Relaxed structures: Pm-3m HfIr3(100) on Fm-3m TaN(100)

5 cells of HfIr3(100) on 8 of TaN(100), with [02-1] along [001]; the film is strained by +0.0% and +0.0% in the plane and +0.1% along its normal. The learned potential PET-MAD placed the film on the substrate, for up to three pairs of terminations. DFT then relaxed up to 6 Å on each side of the interface, with the rest of the substrate held and the rest of the film rigid, and the same atoms of each slab alone.

The interface (15 Hf, 45 Ir, 48 N and 48 Ta atoms), relaxed in r2SCAN+rVV10:
156
Lattice="6.2063 6.2063 0 -6.2063 6.2063 0 0 0 38.4" pbc="T T F"
N -0.277 3.003 7.37
N 2.826 3.003 7.37
N -3.381 6.106 7.37
N -0.277 6.106 7.37
N 2.826 6.106 7.37
N 5.929 6.106 7.37
N -0.277 9.209 7.37
N 2.826 9.209 7.37
Ta 1.272 1.448 7.731
Ta -1.831 4.551 7.731
Ta 1.272 4.551 7.731
Ta 4.376 4.551 7.731
Ta -1.831 7.654 7.731
Ta 1.272 7.654 7.731
Ta 4.376 7.654 7.731
Ta 1.272 10.757 7.731
Ta -0.238 3.025 9.656
Ta 2.865 3.025 9.656
Ta -3.341 6.128 9.656
Ta -0.238 6.128 9.656
Ta 2.865 6.128 9.656
Ta 5.969 6.128 9.656
Ta -0.238 9.231 9.656
Ta 2.865 9.231 9.656
N 1.314 1.476 9.908
N -1.789 4.58 9.908
N 1.314 4.58 9.908
N 4.418 4.579 9.908
N -1.789 7.683 9.908
N 1.314 7.683 9.908
N 4.418 7.683 9.908
N 1.314 10.786 9.908
N -0.301 3.011 11.911
N 2.802 3.011 11.911
N -3.404 6.114 11.911
N -0.301 6.114 11.911
N 2.802 6.114 11.911
N 5.905 6.114 11.911
N -0.301 9.217 11.911
N 2.802 9.217 11.911
Ta 1.259 1.462 12.122
Ta -1.844 4.565 12.122
Ta 1.259 4.565 12.122
Ta 4.362 4.565 12.122
Ta -1.844 7.668 12.122
Ta 1.259 7.668 12.122
Ta 4.362 7.668 12.122
Ta 1.259 10.771 12.122
Ta 2.802 3.22 14.136
Ta -0.519 6.106 14.132
Ta 5.885 6.325 14.15
Ta -0.28 2.82 14.223
N -1.855 4.328 14.203
N 1.028 4.593 14.218
N 1.251 7.428 14.186
N -4.723 7.652 14.181
N 4.124 7.705 14.19
N -1.852 7.904 14.209
Ta -0.082 9.22 14.189
Ta 2.598 9.233 14.179
N -1.618 10.762 14.197
N 1.239 11.02 14.204
Ta 2.814 5.952 14.296
Ta -3.218 6.121 14.285
Ta 1.211 1.48 16.3
Ta 1.351 4.581 16.325
Ta 4.251 4.625 16.312
Ta -1.924 4.651 16.318
Ta -1.896 7.574 16.315
Ta 4.356 7.606 16.31
Ta 1.269 7.712 16.304
Ta 1.323 10.747 16.314
N -0.335 3.042 16.415
N 2.82 2.991 16.422
N -0.29 6.105 16.403
N 5.923 6.101 16.434
N -0.319 9.239 16.394
N 2.826 9.195 16.464
N -3.462 6.155 16.573
N 2.761 6.162 16.582
N 1.266 1.559 18.416
N -1.909 4.513 18.424
N 4.298 4.533 18.423
N 1.184 4.613 18.421
N -1.785 7.638 18.421
N 4.393 7.64 18.419
N 1.259 7.733 18.42
N 1.157 10.811 18.416
Ta -0.321 3.011 18.825
Ta -0.312 9.227 18.828
Ta 2.814 3.025 19.009
Ta -0.336 6.094 19.01
Ta 5.891 6.143 19.001
Ta 2.767 9.236 19.004
Ta -3.429 6.138 19.1
Ta 2.771 6.133 19.12
Ir 2.171 4.313 21.148
Ir 4.575 5.562 21.149
Ir -0.358 3.044 21.206
Ir -4.001 4.269 21.16
Ir -1.589 5.592 21.168
Ir -5.324 6.68 21.164
Ir 0.93 6.717 21.152
Ir -2.91 8.005 21.168
Ir 3.326 7.957 21.156
Ir -0.361 9.242 21.208
Ir -0.979 1.164 23.067
Ir 0.271 4.907 23.072
Ir 1.514 8.617 23.069
Ir -2.228 9.866 23.071
Hf 1.522 2.403 23.163
Hf -2.236 3.667 23.165
Ir -3.458 6.134 23.15
Hf 2.748 6.134 23.236
Hf -0.987 7.362 23.166
Hf 0.276 11.12 23.165
Ir -0.357 3.034 25.085
Ir -4.077 4.27 25.096
Ir 2.128 4.271 25.096
Ir -1.591 5.52 25.096
Ir 4.614 5.52 25.096
Ir -5.326 6.756 25.094
Ir 0.881 6.758 25.096
Ir -2.841 8.005 25.095
Ir 3.366 8.004 25.096
Ir -0.356 9.241 25.086
Hf 1.504 2.415 27.031
Hf -2.22 3.656 27.031
Hf 2.745 6.139 27.031
Hf -0.979 7.38 27.031
Hf 0.262 11.104 27.031
Ir -0.976 1.173 27.073
Ir 0.265 4.897 27.073
Ir -3.458 6.138 27.073
Ir 1.507 8.621 27.073
Ir -2.217 9.862 27.073
Ir -0.353 3.034 29.044
Ir -4.077 4.275 29.044
Ir 2.131 4.273 29.042
Ir -1.593 5.514 29.042
Ir 4.612 5.517 29.044
Ir -5.317 6.755 29.042
Ir 0.888 6.758 29.044
Ir -2.835 7.999 29.044
Ir 3.372 7.996 29.042
Ir -0.352 9.238 29.042
Ir -0.972 1.168 30.955
Hf 1.505 2.413 30.961
Hf -2.219 3.655 30.961
Ir 0.27 4.891 30.955
Ir -3.454 6.133 30.955
Hf 2.747 6.137 30.961
Hf -0.977 7.379 30.961
Ir 1.511 8.615 30.955
Ir -2.213 9.857 30.955
Hf 0.264 11.102 30.961

The strained slab of Pm-3m HfIr3(100) alone (15 Hf and 45 Ir atoms), relaxed in r2SCAN+rVV10:
60
Lattice="6.2063 6.2063 0 -6.2063 6.2063 0 0 0 23.04" pbc="T T F"
Ir -0.265 3.014 6.662
Ir 2.218 4.249 6.662
Ir -3.989 4.255 6.662
Ir -1.506 5.49 6.662
Ir 4.7 5.497 6.662
Ir -5.231 6.731 6.662
Ir 0.976 6.738 6.662
Ir -2.748 7.979 6.662
Ir 3.458 7.972 6.662
Ir -0.265 9.214 6.662
Ir -0.886 1.149 8.524
Hf 1.596 2.389 8.546
Hf -2.128 3.631 8.546
Ir 0.356 4.872 8.524
Ir -3.368 6.114 8.524
Hf 2.837 6.113 8.547
Hf -0.886 7.354 8.546
Ir 1.597 8.596 8.524
Ir -2.127 9.837 8.524
Hf 0.355 11.078 8.546
Ir -0.266 3.011 10.517
Ir -3.99 4.252 10.517
Ir 2.217 4.252 10.517
Ir -1.507 5.493 10.517
Ir 4.699 5.493 10.517
Ir -5.231 6.735 10.517
Ir 0.975 6.735 10.517
Ir -2.748 7.976 10.517
Ir 3.458 7.976 10.517
Ir -0.266 9.217 10.517
Hf 1.594 2.391 12.444
Hf -2.13 3.632 12.444
Hf 2.835 6.115 12.444
Hf -0.888 7.356 12.444
Hf 0.353 11.08 12.444
Ir -0.886 1.149 12.486
Ir 0.356 4.873 12.486
Ir -3.368 6.114 12.486
Ir 1.597 8.597 12.486
Ir -2.127 9.838 12.486
Ir -0.263 3.01 14.457
Ir 2.221 4.248 14.455
Ir -3.986 4.251 14.457
Ir -1.503 5.49 14.455
Ir 4.702 5.492 14.457
Ir -5.227 6.731 14.455
Ir 0.979 6.734 14.457
Ir -2.745 7.975 14.457
Ir 3.462 7.972 14.455
Ir -0.262 9.213 14.455
Ir -0.881 1.143 16.368
Hf 1.595 2.389 16.374
Hf -2.128 3.631 16.374
Ir 0.36 4.867 16.368
Ir -3.364 6.108 16.368
Hf 2.837 6.113 16.374
Hf -0.887 7.354 16.374
Ir 1.601 8.591 16.368
Ir -2.123 9.832 16.368
Hf 0.354 11.078 16.374

The interface (15 Hf, 45 Ir, 48 N and 48 Ta atoms), relaxed in r2SCAN+rVV10:
156
Lattice="6.2063 6.2063 0 -6.2063 6.2063 0 0 0 38.4" pbc="T T F"
N -0.277 3.003 7.475
N 2.826 3.003 7.475
N -3.381 6.106 7.475
N -0.277 6.106 7.475
N 2.826 6.106 7.475
N 5.929 6.106 7.475
N -0.277 9.209 7.475
N 2.826 9.209 7.475
Ta 1.272 1.448 7.836
Ta -1.831 4.551 7.836
Ta 1.272 4.551 7.836
Ta 4.376 4.551 7.836
Ta -1.831 7.654 7.836
Ta 1.272 7.654 7.836
Ta 4.376 7.654 7.836
Ta 1.272 10.757 7.836
Ta -0.238 3.025 9.761
Ta 2.865 3.025 9.761
Ta -3.341 6.128 9.761
Ta -0.238 6.128 9.761
Ta 2.865 6.128 9.761
Ta 5.969 6.128 9.761
Ta -0.238 9.231 9.761
Ta 2.865 9.231 9.761
N 1.314 1.476 10.012
N -1.789 4.58 10.012
N 1.314 4.58 10.012
N 4.418 4.579 10.012
N -1.789 7.683 10.012
N 1.314 7.683 10.012
N 4.418 7.683 10.012
N 1.314 10.786 10.012
N -0.301 3.011 12.016
N 2.802 3.011 12.016
N -3.404 6.114 12.016
N -0.301 6.114 12.016
N 2.802 6.114 12.016
N 5.905 6.114 12.016
N -0.301 9.217 12.016
N 2.802 9.217 12.016
Ta 1.259 1.462 12.227
Ta -1.844 4.565 12.227
Ta 1.259 4.565 12.227
Ta 4.362 4.565 12.227
Ta -1.844 7.668 12.227
Ta 1.259 7.668 12.227
Ta 4.362 7.668 12.227
Ta 1.259 10.771 12.227
Ta -3.274 6.217 14.213
Ta -0.418 6.164 14.214
Ta -0.128 9.224 14.25
Ta 2.725 3.028 14.253
Ta -0.124 3.105 14.254
N 1.328 4.784 14.271
Ta 3.015 6.18 14.272
Ta 5.748 6.192 14.278
Ta 2.656 9.287 14.268
N 1.232 11.006 14.283
N 4.398 4.44 14.429
N 4.374 7.937 14.352
N 1.241 1.391 14.482
N -1.855 4.514 14.459
N 1.302 7.547 14.451
N -1.815 7.818 14.506
Ta 1.242 4.511 16.371
N -3.395 6.07 16.413
N -0.252 6.134 16.415
Ta 4.386 7.593 16.435
Ta 1.268 10.65 16.371
N -0.251 2.951 16.473
N 2.834 3.02 16.506
N 2.738 6.136 16.46
N 5.965 6.066 16.476
N -0.337 9.214 16.491
N 2.91 9.244 16.466
Ta 1.331 1.437 16.731
Ta -1.805 4.608 16.72
Ta 4.366 4.611 16.666
Ta -1.843 7.628 16.734
Ta 1.254 7.7 16.677
N 1.264 4.601 18.428
N 1.28 10.79 18.427
Ta -0.015 0.151 18.728
Ta -0.502 3.329 18.728
Ta 3.05 5.91 18.7
N 4.403 7.712 18.656
Ta 2.575 9.012 18.694
Ta 2.824 3.111 18.846
Ta -0.333 6.107 18.804
Ta -3.425 6.192 18.799
N 1.304 7.34 18.836
Ta -0.204 9.223 18.843
N -1.48 10.831 18.82
N 1.201 1.852 18.903
N -2.207 4.535 18.889
N -1.835 7.744 18.967
Ir 4.349 7.695 20.759
Hf 0.704 2.639 21.219
Ir 3.016 4.015 21.227
Hf -2.99 4.073 21.2
Ir -0.528 5.201 21.212
Ir -4.369 6.385 21.208
Hf 1.785 6.575 21.202
Hf -1.853 7.715 21.169
Ir 0.657 9.04 21.229
Hf -0.729 11.347 21.211
Ir -0.052 0.869 23.091
Ir -1.226 3.314 23.09
Ir 1.243 4.612 23.125
Ir -2.454 5.857 23.109
Ir 3.714 5.908 23.09
Ir -0.002 7.113 23.11
Ir -3.71 8.309 23.114
Ir 2.544 8.346 23.086
Ir -1.255 9.566 23.112
Ir 1.249 10.824 23.12
Hf 0.626 2.738 25.09
Hf -3.087 3.99 25.09
Ir 3.097 3.998 25.09
Ir -0.607 5.223 25.092
Ir -4.347 6.462 25.092
Hf 1.866 6.484 25.091
Hf -1.856 7.713 25.107
Ir 4.351 7.714 25.105
Ir 0.636 8.966 25.088
Hf -0.626 11.436 25.092
Ir 0.006 0.886 27.047
Ir -1.236 3.369 27.047
Ir 1.247 4.61 27.047
Ir -2.477 5.851 27.047
Ir 3.729 5.852 27.047
Ir 0.005 7.093 27.047
Ir -3.719 8.334 27.047
Ir 2.488 8.334 27.047
Ir -1.235 9.575 27.047
Ir 1.246 10.817 27.047
Hf 0.626 2.751 28.992
Hf -3.098 3.992 28.992
Ir 3.107 3.991 29.035
Ir -0.617 5.232 29.035
Ir -4.34 6.473 29.035
Hf 1.867 6.475 28.992
Hf -1.857 7.716 28.992
Ir 4.348 7.715 29.035
Ir 0.625 8.956 29.035
Hf -0.616 11.44 28.992
Ir 0.006 0.889 30.883
Ir -1.234 3.366 30.884
Ir 1.247 4.613 30.883
Ir 3.731 5.848 30.884
Ir -2.477 5.854 30.883
Ir 0.007 7.09 30.884
Ir -3.717 8.331 30.884
Ir 2.488 8.337 30.883
Ir -1.235 9.578 30.883
Ir 1.249 10.813 30.884

The strained slab of Pm-3m HfIr3(100) alone (15 Hf and 45 Ir atoms), relaxed in r2SCAN+rVV10:
60
Lattice="6.2063 6.2063 0 -6.2063 6.2063 0 0 0 23.04" pbc="T T F"
Hf 0.657 2.752 6.709
Hf -3.067 3.993 6.709
Ir 3.141 3.993 6.72
Ir -0.583 5.234 6.72
Ir -4.307 6.475 6.72
Hf 1.898 6.476 6.709
Hf -1.826 7.717 6.709
Ir 4.382 7.716 6.72
Ir 0.658 8.958 6.72
Hf -0.584 11.441 6.709
Ir 0.037 0.89 8.603
Ir -1.204 3.372 8.603
Ir 1.278 4.614 8.603
Ir -2.446 5.855 8.603
Ir 3.761 5.855 8.603
Ir 0.037 7.096 8.603
Ir -3.687 8.337 8.603
Ir 2.52 8.337 8.603
Ir -1.204 9.579 8.603
Ir 1.278 10.82 8.603
Hf 0.657 2.752 10.591
Hf -3.066 3.993 10.591
Ir 3.14 3.993 10.582
Ir -0.583 5.234 10.582
Ir -4.307 6.475 10.582
Hf 1.899 6.476 10.591
Hf -1.825 7.717 10.591
Ir 4.381 7.717 10.582
Ir 0.658 8.958 10.582
Hf -0.584 11.441 10.591
Ir 0.037 0.89 12.536
Ir -1.204 3.372 12.536
Ir 1.279 4.614 12.536
Ir -2.445 5.855 12.536
Ir 3.76 5.855 12.536
Ir 0.037 7.096 12.536
Ir -3.687 8.338 12.536
Ir 2.52 8.337 12.536
Ir -1.204 9.579 12.536
Ir 1.278 10.82 12.536
Hf 0.657 2.755 14.481
Hf -3.066 3.996 14.481
Ir 3.139 3.994 14.523
Ir -0.585 5.235 14.523
Ir -4.309 6.477 14.523
Hf 1.899 6.478 14.481
Hf -1.825 7.719 14.481
Ir 4.38 7.718 14.523
Ir 0.656 8.959 14.523
Hf -0.584 11.443 14.481
Ir 0.038 0.893 16.372
Ir -1.202 3.369 16.373
Ir 1.279 4.617 16.372
Ir -2.445 5.858 16.372
Ir 3.763 5.852 16.373
Ir 0.039 7.093 16.373
Ir -3.685 8.334 16.373
Ir 2.52 8.34 16.372
Ir -1.204 9.582 16.372
Ir 1.28 10.817 16.373
